Relaxed structures from a DFT study of an O vacancy holding one H in amorphous In-Ga-Zn oxide (In:Ga:Zn = 1:2:1)

They can include metastable forms and reference structures, such as a clean host or a free molecule. Learned potentials proposed many of the starting structures, and made any amorphous part.

A periodic cell (Ga36HIn18O98Zn18, charge +1), relaxed in r2SCAN:
171
Lattice="12.8631 0 0 0 12.8631 0 0 0 12.8631" pbc="T T T"
O 5.199 12.367 0.118
In 3.982 1.207 0.204
O 9.848 5.071 0.302
Ga 1.956 5.975 0.317
O 3.597 5.1 0.445
In 3.142 9.637 0.433
O 12.512 9.836 0.396
O 7.146 9.873 0.397
O 6.783 4.999 0.545
O 11.961 7.205 0.538
O 2.035 7.813 0.54
Zn 0.27 1.886 0.631
O 8.276 7.369 0.673
Ga 10.271 2.988 0.776
O 12.051 3.845 0.759
O 2.194 2.239 0.914
Ga 6.699 3.209 1.22
Ga 0.417 8.428 1.243
O 4.853 2.795 1.28
In 6.303 8.247 1.298
O 0.201 12.558 1.402
O 11.326 1.601 1.457
O 8.529 2.696 1.509
Ga 3.089 3.706 1.649
In 10.229 6.889 1.708
Ga 4.983 11.616 1.78
O 9.78 11.924 1.769
O 1.532 4.989 1.869
O 4.742 9.746 1.913
O 3.425 12.742 1.98
O 1.982 10.258 2.095
Ga 11.385 12.816 2.277
Ga 12.691 4.458 2.39
Ga 1.685 12.025 2.361
O 10.297 8.704 2.797
O 6.192 12.253 2.923
O 0.373 8.278 3.046
O 11.553 5.736 3.101
O 6.14 7.249 3.066
O 8.916 6.317 3.243
In 8.189 11.739 3.185
O 6.666 3.688 3.254
Zn 3.016 1.329 3.423
Zn 7.087 5.604 3.424
Zn 8.446 2.453 3.457
O 3.273 3.312 3.495
Zn 2.028 9.203 3.748
Ga 11.768 9.273 3.695
O 1.468 0.277 3.781
O 0.093 3.288 3.806
Zn 8.69 8.304 3.768
O 7.327 9.748 3.787
O 11.989 11.096 3.752
O 11.1 0.657 3.993
O 3.424 7.966 4.122
In 5.252 8.961 4.091
O 8.142 0.755 4.19
O 10.019 3.376 4.157
Ga 9.95 5.216 4.377
Ga 11.526 2.364 4.56
In 5.135 3.258 4.63
Zn 12.713 6.608 4.608
Zn 1.781 3.969 4.66
Zn 5.321 12.315 4.661
O 4.376 1.168 4.89
O 4.271 10.693 4.899
O 9.321 11.169 4.962
Ga 10.912 11.986 5.025
O 1.562 5.831 5.113
Zn 0.814 12.186 5.231
O 12.113 8.387 5.309
O 1.592 10.298 5.32
O 8.184 5.186 5.35
O 4.519 5.358 5.444
Ga 3.177 6.678 5.364
O 11.103 5.734 5.715
O 8.99 8.286 5.778
In 7.789 10.066 5.908
Ga 7.964 0.613 6.036
O 6.226 8.324 6
O 6.707 11.962 6.004
O 2.043 2.65 6.124
O 7.131 2.35 6.275
O 11.839 2.09 6.372
Ga 3.097 10.825 6.392
O 12.078 12.187 6.417
Ga 3.373 1.395 6.501
In 7.641 6.806 6.508
Zn 10.716 7.96 6.603
Zn 0.314 9.636 6.58
O 2.331 12.619 6.608
H 9.449 0.551 6.667
O 4.662 3.033 6.738
Zn 8.135 3.889 6.801
O 3.425 7.662 7.022
Ga 0.557 2.73 7.155
Ga 4.764 4.842 7.212
Ga 11.138 5.04 7.421
O 6.535 5.228 7.639
In 5.194 8.753 7.734
O 11.732 9.317 7.735
O 4.487 10.677 7.674
Ga 11.742 0.643 7.798
Ga 5.98 1.94 7.758
O 12.785 4.302 7.795
O 4.488 0.711 7.915
O 1.717 10.4 7.938
O 7.179 0.452 8.021
O 9.639 4.098 7.965
O 7.168 10.158 7.952
Ga 6.042 11.786 7.95
O 10.974 6.736 8.185
Ga 1.295 12.303 8.241
O 0.651 1.283 8.303
O 8.274 7.141 8.447
O 3.682 5.33 8.593
Ga 2.794 6.959 8.624
O 1.041 6.644 8.876
O 9.611 11.481 8.917
Zn 8.869 0.405 8.98
Zn 12.462 7.852 9.044
O 12.394 12.047 8.998
O 10.648 1.357 9.142
Ga 11.322 10.531 9.086
O 5.645 2.893 9.27
Ga 8.467 10.076 9.286
O 5.592 7.647 9.43
In 6.909 6.028 9.614
Ga 9.746 7.246 9.582
In 0.699 4.753 9.737
O 9.987 9.106 9.712
O 2.417 12.356 9.708
Ga 4.136 0.194 9.751
O 2.104 3.273 9.78
O 5.622 12.009 9.849
In 9.841 3.286 9.912
Zn 3.931 3.744 9.884
O 3.084 8.269 9.96
In 1.998 10.095 10.031
O 8.147 1.898 10.122
O 12.709 9.558 10.226
Zn 1.701 1.556 10.505
O 11.64 4.158 10.455
Ga 6.738 3.192 10.702
O 8.109 4.532 10.73
O 7.392 9.707 10.687
O 11.204 7.001 10.777
Zn 11.38 0.864 10.928
O 5.433 4.776 10.89
Ga 4.728 8.27 10.908
O 3.731 1.467 11.02
O 8.343 7.074 11.053
O 0.325 0.957 11.684
O 0.978 5.541 11.725
O 4.531 9.859 11.721
In 6.298 11.18 11.71
In 11.483 8.792 11.796
O 11.074 11.996 11.785
Ga 8.322 1.319 11.937
O 10.001 2.172 11.939
O 2.007 10.812 11.971
In 11.762 5.41 12.132
Ga 8.209 8.746 12.116
O 8.201 12.377 12.107
O 6.785 2.293 12.342
In 0.191 11.686 12.349
Ga 8.285 5.723 12.432
O 5.286 7.314 12.434
O 9.755 9.639 12.505
Ga 5.198 5.474 12.567
Ga 9.653 11.446 12.825

A periodic cell (Ga36HIn18O98Zn18, charge +1), relaxed in HSE06:
171
Lattice="12.8631 0 0 0 12.8631 0 0 0 12.8631" pbc="T T T"
O 5.213 12.368 0.121
In 3.991 1.199 0.202
O 9.839 5.075 0.292
Ga 1.951 5.975 0.316
O 3.591 5.098 0.433
In 3.121 9.639 0.428
O 12.518 9.826 0.379
O 7.128 9.856 0.384
O 6.773 5.007 0.529
O 11.929 7.213 0.542
O 2.023 7.813 0.543
Zn 0.265 1.922 0.598
O 12.041 3.87 0.748
O 8.28 7.372 0.674
Ga 10.247 3.023 0.755
O 2.2 2.234 0.894
Ga 6.698 3.219 1.201
Ga 0.398 8.417 1.238
O 4.859 2.793 1.257
In 6.28 8.244 1.275
O 11.316 1.646 1.435
O 0.172 12.551 1.418
O 8.518 2.732 1.518
Ga 3.086 3.697 1.627
In 10.22 6.89 1.723
Ga 4.987 11.612 1.776
O 9.773 11.937 1.779
O 1.528 4.977 1.855
O 4.735 9.749 1.899
O 3.424 12.739 1.961
O 1.99 10.274 2.085
Ga 11.353 0.016 2.24
Ga 12.684 4.461 2.381
Ga 1.678 12.033 2.352
O 10.322 8.688 2.825
O 6.2 12.241 2.918
O 6.147 7.273 3.048
O 0.389 8.281 3.036
O 11.55 5.729 3.103
In 8.19 11.759 3.207
O 6.637 3.704 3.266
O 8.921 6.316 3.257
Zn 3.028 1.307 3.418
Zn 7.085 5.618 3.426
Zn 8.424 2.475 3.463
O 3.268 3.298 3.472
Zn 2.049 9.195 3.726
Ga 11.795 9.238 3.73
O 1.485 0.253 3.79
O 0.08 3.287 3.793
Zn 8.704 8.317 3.784
O 7.337 9.759 3.809
O 12.031 11.044 3.85
O 11.12 0.646 3.978
O 3.45 7.969 4.133
In 5.27 8.965 4.09
O 8.144 0.769 4.201
O 10.014 3.373 4.166
Ga 9.948 5.21 4.389
Ga 11.52 2.362 4.558
In 5.098 3.276 4.615
Zn 1.776 3.946 4.644
Zn 12.712 6.559 4.636
Zn 5.339 12.32 4.661
O 4.377 1.173 4.89
O 4.296 10.692 4.891
O 9.313 11.196 4.97
Ga 10.918 11.982 5.024
O 1.581 5.812 5.1
Zn 0.798 12.12 5.206
O 12.147 8.336 5.328
O 1.628 10.263 5.328
O 8.192 5.207 5.37
O 4.518 5.351 5.437
Ga 3.183 6.671 5.355
O 11.11 5.701 5.724
O 8.997 8.301 5.796
In 7.796 10.076 5.912
Ga 7.96 0.614 6.045
O 6.234 8.319 6.008
O 6.719 11.968 6.01
O 2.052 2.655 6.134
O 7.164 2.337 6.333
O 11.843 2.1 6.365
Ga 3.117 10.83 6.375
O 12.067 12.214 6.42
Ga 3.369 1.385 6.495
In 7.654 6.821 6.521
Zn 10.728 7.963 6.615
Zn 0.36 9.582 6.591
O 2.334 12.603 6.598
H 9.433 0.53 6.711
O 4.687 3.036 6.716
Zn 8.135 3.907 6.818
O 3.422 7.641 7.024
Ga 0.557 2.728 7.151
Ga 4.777 4.838 7.202
Ga 11.144 5.033 7.436
O 6.532 5.251 7.643
O 4.506 10.659 7.649
In 5.177 8.733 7.719
O 11.753 9.308 7.732
Ga 11.758 0.646 7.8
Ga 5.974 1.929 7.769
O 12.786 4.288 7.816
O 4.462 0.734 7.925
O 7.194 10.161 7.947
O 1.728 10.392 7.944
O 9.651 4.093 7.977
Ga 6.056 11.758 7.965
O 7.149 0.431 8.052
O 10.966 6.729 8.193
Ga 1.301 12.293 8.226
O 0.663 1.279 8.289
O 8.274 7.123 8.455
O 3.687 5.329 8.577
Ga 2.785 6.947 8.624
Zn 8.886 0.421 8.928
O 1.04 6.628 8.896
O 9.631 11.486 8.926
O 12.407 12.039 8.986
O 10.665 1.362 9.142
Zn 12.45 7.831 9.07
Ga 11.333 10.528 9.063
O 5.644 2.901 9.27
Ga 8.48 10.096 9.29
O 5.59 7.671 9.428
In 6.897 6.045 9.614
Ga 9.737 7.255 9.585
Ga 4.125 0.171 9.743
O 9.986 9.108 9.693
O 2.408 12.343 9.699
O 2.102 3.286 9.836
In 0.692 4.742 9.756
O 5.593 11.973 9.849
In 9.845 3.291 9.912
Zn 3.931 3.758 9.869
O 3.074 8.271 9.95
In 1.968 10.088 10.027
O 8.158 1.916 10.101
O 12.694 9.553 10.225
Zn 1.718 1.54 10.514
O 11.625 4.183 10.463
Ga 6.748 3.212 10.686
O 8.107 4.552 10.717
O 7.41 9.735 10.691
O 11.191 7.021 10.786
Zn 11.378 0.86 10.931
O 5.438 4.796 10.878
Ga 4.708 8.274 10.903
O 3.728 1.424 11.029
O 8.33 7.087 11.056
O 0.325 0.951 11.687
O 0.959 5.557 11.732
O 4.519 9.849 11.737
In 6.285 11.172 11.71
In 11.468 8.808 11.795
O 11.076 12.013 11.822
Ga 8.315 1.321 11.903
O 9.985 2.182 11.933
O 1.982 10.799 11.96
In 11.751 5.432 12.132
Ga 8.207 8.753 12.116
O 8.194 12.387 12.112
O 6.8 2.314 12.322
Ga 8.28 5.737 12.428
O 5.269 7.313 12.426
In 0.186 11.689 12.369
O 9.748 9.656 12.499
Ga 5.189 5.476 12.554
Ga 9.641 11.458 12.829

A periodic cell (Ga36HIn18O98Zn18, net moment 1 μB), relaxed in r2SCAN:
171
Lattice="12.8631 0 0 0 12.8631 0 0 0 12.8631" pbc="T T T"
O 5.208 12.401 0.127
In 3.942 1.218 0.21
O 9.805 5.215 0.327
Ga 1.915 5.951 0.332
In 3.145 9.623 0.432
O 7.122 9.937 0.401
O 3.555 5.084 0.489
O 12.507 9.858 0.506
Zn 0.242 1.781 0.622
O 11.947 7.226 0.567
O 2.055 7.792 0.558
O 6.743 5.047 0.662
O 8.192 7.417 0.686
O 11.955 3.86 0.818
Ga 10.29 2.897 0.87
O 2.148 2.224 0.954
O 4.781 2.782 1.346
Ga 6.629 3.214 1.286
In 6.267 8.313 1.303
Ga 0.455 8.415 1.26
O 0.227 12.552 1.39
O 8.496 2.658 1.501
O 11.348 1.535 1.562
Ga 3.034 3.693 1.714
In 10.194 6.839 1.741
O 9.743 11.939 1.748
Ga 4.988 11.618 1.77
O 1.48 4.972 1.884
O 4.723 9.752 1.916
O 3.429 12.73 1.982
O 1.989 10.226 2.102
Ga 1.704 11.999 2.342
Ga 11.406 12.689 2.336
Ga 12.654 4.432 2.436
O 10.221 8.664 2.756
O 6.174 12.188 2.956
O 6.186 7.291 3.066
O 0.391 8.224 3.053
O 6.647 3.695 3.248
Zn 7.048 5.589 3.155
O 11.546 5.743 3.155
In 8.2 11.73 3.215
O 8.884 6.248 3.298
Zn 3.011 1.345 3.431
Zn 8.462 2.463 3.452
O 11.899 11.036 3.533
O 3.249 3.32 3.568
Ga 11.735 9.21 3.594
O 1.461 0.279 3.738
Zn 2.078 9.133 3.729
O 0.089 3.257 3.837
Zn 8.647 8.236 3.792
O 7.356 9.748 3.828
O 10.093 3.349 4.035
O 11.138 0.54 4.073
O 8.045 0.769 4.116
O 3.482 7.896 4.096
In 5.287 8.947 4.155
Ga 9.99 5.175 4.432
Ga 11.534 2.277 4.522
Zn 12.729 6.604 4.65
In 5.147 3.236 4.736
Zn 5.246 12.289 4.66
Zn 1.737 3.91 4.783
O 4.323 1.151 4.931
O 4.312 10.633 4.989
O 9.35 11.222 5.02
O 1.571 5.81 5.147
Ga 11.064 11.808 5.061
O 12.031 8.402 5.242
Zn 0.988 12.158 5.206
O 1.7 10.206 5.277
Ga 3.196 6.645 5.367
O 8.375 5.029 5.503
O 4.534 5.326 5.465
O 11.178 5.659 5.787
O 9.012 8.215 5.781
Ga 7.719 0.743 5.935
In 7.858 10.043 5.933
O 6.298 8.297 6.031
O 6.676 11.979 5.982
O 6.748 2.441 6.118
O 1.882 2.513 6.155
O 11.878 1.897 6.349
O 12.379 11.67 6.307
Ga 3.304 1.369 6.543
O 9.208 1.684 6.488
In 7.684 6.675 6.517
Zn 0.265 9.704 6.462
Ga 3.085 10.738 6.478
Zn 8.466 3.486 6.645
Zn 10.749 7.859 6.601
O 2.346 12.565 6.648
O 4.414 3.051 6.877
O 3.459 7.634 7.032
Ga 0.478 2.501 7.323
Ga 4.717 4.862 7.258
H 10.239 12.27 7.326
Ga 10.624 0.937 7.351
Ga 11.115 4.987 7.524
O 6.436 5.341 7.685
In 5.253 8.706 7.745
O 4.512 10.62 7.735
Ga 5.846 2.024 7.77
O 11.924 9.055 7.775
O 7.151 0.564 7.945
O 4.495 0.657 7.919
O 12.712 4.119 7.894
O 7.259 10.303 7.944
O 1.683 10.361 7.926
Ga 6.008 11.845 7.892
O 9.63 4.069 8.113
O 10.895 6.696 8.237
Ga 1.17 12.283 8.233
O 8.23 7.234 8.442
O 0.851 1.252 8.586
Ga 2.772 6.953 8.628
O 3.655 5.343 8.651
O 1.043 6.507 8.816
Ga 11.671 10.261 9.107
O 10.433 1.297 9.195
Zn 12.472 7.641 9.153
O 12.414 11.891 9.199
Zn 8.558 0.402 9.253
O 5.609 2.952 9.314
Ga 8.425 10.459 9.378
Ga 9.679 7.439 9.55
O 5.603 7.68 9.484
O 9.977 9.461 9.502
In 6.919 6.057 9.618
Ga 4.111 0.11 9.747
O 2.45 12.197 9.657
In 0.68 4.693 9.793
O 5.687 12.052 9.829
Zn 3.926 3.822 9.946
O 3.048 8.217 9.996
In 2.063 10.091 10.021
In 9.819 3.254 10.054
O 2.137 3.354 10.1
O 8.034 1.962 10.262
O 12.833 9.356 10.329
Zn 11.677 0.473 10.429
Zn 1.713 1.528 10.467
O 11.588 4.246 10.493
O 7.397 9.764 10.687
Ga 6.673 3.247 10.778
O 8.051 4.599 10.825
O 11.101 7.152 10.768
Ga 4.689 8.261 10.932
O 3.698 1.358 11.025
O 5.409 4.821 10.97
O 8.328 7.172 11.05
O 0.324 0.894 11.65
O 0.891 5.63 11.746
O 4.514 9.882 11.693
In 6.278 11.219 11.707
O 11.088 11.933 11.736
In 11.499 8.821 11.914
O 9.912 2.281 12.031
O 1.994 10.771 11.993
Ga 8.276 1.418 12.104
Ga 8.176 8.795 12.134
O 8.197 12.451 12.095
In 11.691 5.453 12.163
O 6.677 2.339 12.424
Ga 8.235 5.79 12.438
In 0.199 11.669 12.36
O 5.215 7.345 12.491
O 9.729 9.686 12.457
Ga 5.159 5.504 12.646
Ga 9.65 11.503 12.798

A periodic cell (Ga36HIn18O98Zn18, net moment 1 μB), relaxed in HSE06:
171
Lattice="12.8631 0 0 0 12.8631 0 0 0 12.8631" pbc="T T T"
O 5.231 12.412 0.117
In 3.961 1.216 0.202
O 9.793 5.287 0.31
Ga 1.905 5.939 0.347
In 3.133 9.611 0.423
O 7.106 9.948 0.39
O 3.55 5.087 0.507
O 12.513 9.841 0.493
Zn 0.268 1.728 0.621
O 11.931 7.229 0.574
O 2.047 7.78 0.563
O 6.734 5.059 0.665
O 8.153 7.437 0.682
O 11.892 3.875 0.847
O 2.166 2.209 0.945
Ga 10.288 2.847 0.88
O 4.793 2.781 1.322
Ga 6.638 3.223 1.282
In 6.237 8.329 1.274
Ga 0.445 8.399 1.254
O 0.241 12.527 1.391
O 11.367 1.501 1.538
O 8.507 2.697 1.53
Ga 3.038 3.68 1.708
Ga 5.008 11.616 1.749
O 9.732 11.943 1.749
In 10.187 6.829 1.755
O 1.464 4.943 1.88
O 4.715 9.763 1.89
O 3.45 12.726 1.962
O 2.003 10.228 2.09
Ga 1.731 11.996 2.33
Ga 11.411 12.669 2.336
Ga 12.635 4.427 2.442
O 10.224 8.644 2.76
O 6.185 12.177 2.946
O 6.173 7.319 3.035
O 0.392 8.239 3.045
Zn 7.036 5.611 3.089
O 6.627 3.712 3.248
O 11.538 5.74 3.167
In 8.201 11.746 3.225
O 8.876 6.242 3.309
Zn 3.038 1.33 3.425
Zn 8.449 2.483 3.469
O 11.869 11.029 3.519
O 3.261 3.308 3.557
Ga 11.735 9.203 3.588
O 1.492 0.258 3.732
Zn 2.09 9.135 3.719
O 0.076 3.254 3.838
Zn 8.647 8.242 3.8
O 7.356 9.756 3.848
O 11.154 0.542 4.067
O 8.04 0.778 4.127
O 10.087 3.347 4.084
O 3.496 7.903 4.112
In 5.299 8.944 4.159
Ga 11.532 2.276 4.538
Ga 9.986 5.177 4.452
In 5.149 3.241 4.741
Zn 12.724 6.596 4.663
Zn 5.261 12.283 4.655
Zn 1.739 3.897 4.768
O 4.333 1.155 4.937
O 4.323 10.627 4.978
O 9.342 11.232 5.016
Ga 11.054 11.809 5.047
O 1.577 5.803 5.132
O 12.033 8.403 5.236
Zn 0.997 12.15 5.204
O 1.714 10.206 5.272
Ga 3.196 6.635 5.357
O 8.4 5.05 5.547
O 4.526 5.315 5.464
O 11.187 5.657 5.798
O 9.007 8.228 5.792
Ga 7.707 0.754 5.943
In 7.86 10.052 5.933
O 6.296 8.293 6.04
O 6.681 11.987 5.987
O 6.746 2.451 6.129
O 1.885 2.518 6.165
O 12.37 11.656 6.278
O 11.883 1.895 6.36
Ga 3.304 1.371 6.54
O 9.197 1.67 6.525
In 7.691 6.69 6.531
Zn 0.267 9.711 6.452
Ga 3.092 10.745 6.465
Zn 10.754 7.865 6.604
O 2.35 12.564 6.645
Zn 8.479 3.487 6.662
O 4.419 3.058 6.87
O 3.443 7.608 7.034
Ga 0.484 2.502 7.333
Ga 4.722 4.865 7.255
H 10.257 12.265 7.337
Ga 10.633 0.94 7.363
Ga 11.125 4.991 7.536
O 6.422 5.382 7.692
In 5.213 8.681 7.723
O 4.529 10.606 7.708
Ga 5.832 2.025 7.776
O 11.944 9.043 7.776
O 7.123 0.567 7.949
O 4.473 0.674 7.928
O 12.71 4.106 7.923
O 7.292 10.325 7.932
O 1.691 10.364 7.92
Ga 6.021 11.83 7.894
O 9.654 4.062 8.128
O 10.894 6.696 8.243
Ga 1.189 12.279 8.238
O 8.242 7.228 8.449
O 0.879 1.249 8.584
O 3.656 5.34 8.644
Ga 2.76 6.935 8.631
O 1.042 6.488 8.864
Ga 11.679 10.253 9.096
Zn 8.558 0.437 9.225
O 10.443 1.302 9.204
Zn 12.469 7.633 9.161
O 12.415 11.885 9.171
O 5.61 2.964 9.315
Ga 8.434 10.445 9.373
O 5.605 7.704 9.476
O 9.986 9.462 9.486
In 6.916 6.084 9.616
Ga 9.683 7.444 9.556
Ga 4.104 0.095 9.74
O 2.456 12.165 9.656
In 0.667 4.68 9.827
O 5.673 12.034 9.82
Zn 3.923 3.833 9.941
O 3.051 8.222 9.975
In 2.043 10.076 10.01
In 9.829 3.259 10.06
O 2.134 3.366 10.139
O 8.039 1.995 10.244
O 12.822 9.36 10.332
Zn 11.683 0.442 10.425
Zn 1.72 1.53 10.474
O 11.579 4.251 10.519
O 7.407 9.781 10.689
Ga 6.676 3.278 10.773
O 8.037 4.633 10.817
O 11.101 7.16 10.772
Ga 4.682 8.266 10.922
O 3.694 1.328 11.028
O 5.403 4.83 10.978
O 8.324 7.197 11.047
O 0.337 0.863 11.646
O 4.513 9.872 11.705
In 6.271 11.216 11.695
O 0.868 5.612 11.778
O 11.101 11.925 11.751
In 11.489 8.82 11.917
O 9.889 2.286 12.035
O 1.979 10.736 11.978
Ga 8.265 1.414 12.062
Ga 8.172 8.811 12.141
O 8.202 12.456 12.084
In 11.673 5.458 12.18
O 6.703 2.363 12.415
Ga 8.221 5.824 12.43
In 0.205 11.649 12.366
O 5.192 7.342 12.481
O 9.728 9.695 12.451
Ga 5.147 5.505 12.651
Ga 9.647 11.511 12.796

A periodic cell (Ga36HIn18O98Zn18, charge -1), relaxed in r2SCAN:
171
Lattice="12.8631 0 0 0 12.8631 0 0 0 12.8631" pbc="T T T"
Ga 9.654 11.489 0.001
O 5.204 12.381 0.116
In 3.949 1.206 0.191
O 9.809 5.225 0.333
Ga 1.918 5.96 0.319
In 3.158 9.634 0.416
O 7.095 9.905 0.394
O 3.548 5.071 0.458
O 12.503 9.857 0.496
Zn 0.229 1.769 0.613
O 6.743 5.042 0.63
O 11.96 7.219 0.564
O 2.055 7.799 0.552
O 8.206 7.418 0.681
O 11.953 3.841 0.808
Ga 10.289 2.869 0.898
O 2.144 2.208 0.951
O 4.779 2.782 1.329
Ga 6.631 3.226 1.282
In 6.276 8.277 1.309
Ga 0.452 8.422 1.258
O 0.222 12.537 1.388
O 8.491 2.656 1.516
O 11.356 1.527 1.624
Ga 3.031 3.685 1.693
In 10.195 6.877 1.728
Ga 5.032 11.606 1.765
O 9.801 11.897 1.823
O 1.486 4.981 1.867
O 4.734 9.744 1.921
O 3.464 12.729 1.978
O 2.003 10.234 2.084
Ga 1.735 12.014 2.298
Ga 12.656 4.451 2.41
Ga 11.442 12.674 2.418
O 10.264 8.694 2.776
O 6.21 12.184 2.959
O 11.564 5.764 3.146
O 6.216 7.285 3.091
O 0.399 8.252 3.052
O 6.638 3.698 3.245
Zn 7.083 5.585 3.287
O 8.912 6.286 3.296
In 8.242 11.725 3.275
Zn 3.023 1.345 3.419
Zn 8.444 2.464 3.467
O 3.249 3.325 3.553
Ga 11.762 9.252 3.639
O 1.466 0.283 3.701
Zn 2.118 9.114 3.694
O 11.965 11.077 3.671
O 0.107 3.282 3.805
Zn 8.689 8.268 3.813
O 7.386 9.758 3.868
O 10.094 3.378 3.963
O 11.168 0.556 4.144
O 3.514 7.879 4.081
O 8.077 0.766 4.157
In 5.315 8.944 4.169
Ga 9.995 5.187 4.414
Ga 11.537 2.324 4.479
Zn 12.739 6.604 4.641
In 5.124 3.243 4.736
Zn 5.269 12.288 4.662
Zn 1.744 3.926 4.77
O 4.321 1.145 4.923
O 4.336 10.632 4.986
O 1.587 5.824 5.149
O 9.427 11.166 5.054
Zn 1.05 12.048 5.106
Ga 11.1 11.886 5.238
O 12.057 8.383 5.259
O 1.741 10.135 5.273
O 8.316 5.047 5.432
Ga 3.214 6.666 5.389
O 4.542 5.33 5.471
O 11.154 5.654 5.787
O 9.022 8.207 5.8
Ga 7.686 0.787 5.97
O 6.297 8.272 6.033
In 7.889 10.05 5.981
O 6.704 11.975 5.984
O 1.868 2.506 6.123
O 6.689 2.473 6.096
O 11.832 2.076 6.32
O 12.54 11.679 6.384
Ga 3.274 1.343 6.527
O 9.137 1.803 6.493
In 7.672 6.678 6.512
Zn 0.31 9.651 6.487
Ga 3.108 10.72 6.482
Zn 10.755 7.858 6.611
O 2.352 12.532 6.599
Zn 8.353 3.575 6.688
O 4.368 3.056 6.886
O 3.501 7.652 7.04
H 10.411 12.457 7.009
Ga 10.585 1.131 7.329
Ga 0.474 2.538 7.301
Ga 4.716 4.856 7.263
Ga 11.102 4.988 7.532
O 6.466 5.264 7.673
O 4.512 10.634 7.745
Ga 5.797 2.017 7.765
In 5.352 8.759 7.79
O 11.909 9.06 7.776
O 7.109 0.606 7.924
O 4.44 0.668 7.916
O 12.723 4.158 7.89
O 1.69 10.322 7.91
Ga 6.036 11.837 7.909
O 7.215 10.244 7.968
O 9.605 4.093 8.119
Ga 1.041 12.243 8.105
O 10.895 6.699 8.246
O 8.216 7.181 8.439
O 0.761 1.218 8.509
Ga 2.799 6.979 8.629
O 3.666 5.353 8.659
O 1.067 6.521 8.833
Ga 11.611 10.225 9.136
O 10.456 1.342 9.164
Zn 12.468 7.627 9.156
O 12.369 11.847 9.22
Zn 8.536 0.24 9.307
O 5.598 2.93 9.322
Ga 8.479 10.666 9.42
Ga 9.653 7.466 9.547
O 5.584 7.635 9.492
O 9.937 9.43 9.529
In 6.911 6.013 9.616
O 2.356 12.223 9.592
Ga 4.049 0.078 9.715
In 0.687 4.692 9.79
O 5.643 12.055 9.826
Zn 3.911 3.796 9.931
O 2.118 3.298 10.006
O 3.042 8.238 10.007
In 2.03 10.113 10.002
In 9.806 3.23 10.056
O 8.042 1.882 10.27
O 12.819 9.331 10.335
Zn 11.632 0.445 10.407
Zn 1.668 1.462 10.388
O 11.585 4.23 10.483
O 7.426 9.791 10.665
Ga 6.686 3.197 10.769
O 8.055 4.557 10.819
O 11.07 7.134 10.782
Ga 4.687 8.258 10.933
O 3.655 1.319 11.016
O 5.407 4.798 10.954
O 8.291 7.152 11.047
O 0.293 0.892 11.635
O 0.888 5.606 11.745
O 4.522 9.881 11.687
In 6.293 11.216 11.692
O 11.061 11.937 11.766
In 11.478 8.811 11.916
O 1.992 10.79 11.981
Ga 8.279 1.388 12.121
O 9.91 2.268 12.053
Ga 8.16 8.804 12.103
In 11.677 5.44 12.15
In 0.182 11.671 12.346
O 8.165 12.442 12.284
O 6.68 2.325 12.429
Ga 8.237 5.786 12.438
O 5.194 7.334 12.497
O 9.72 9.669 12.508
Ga 5.158 5.49 12.623
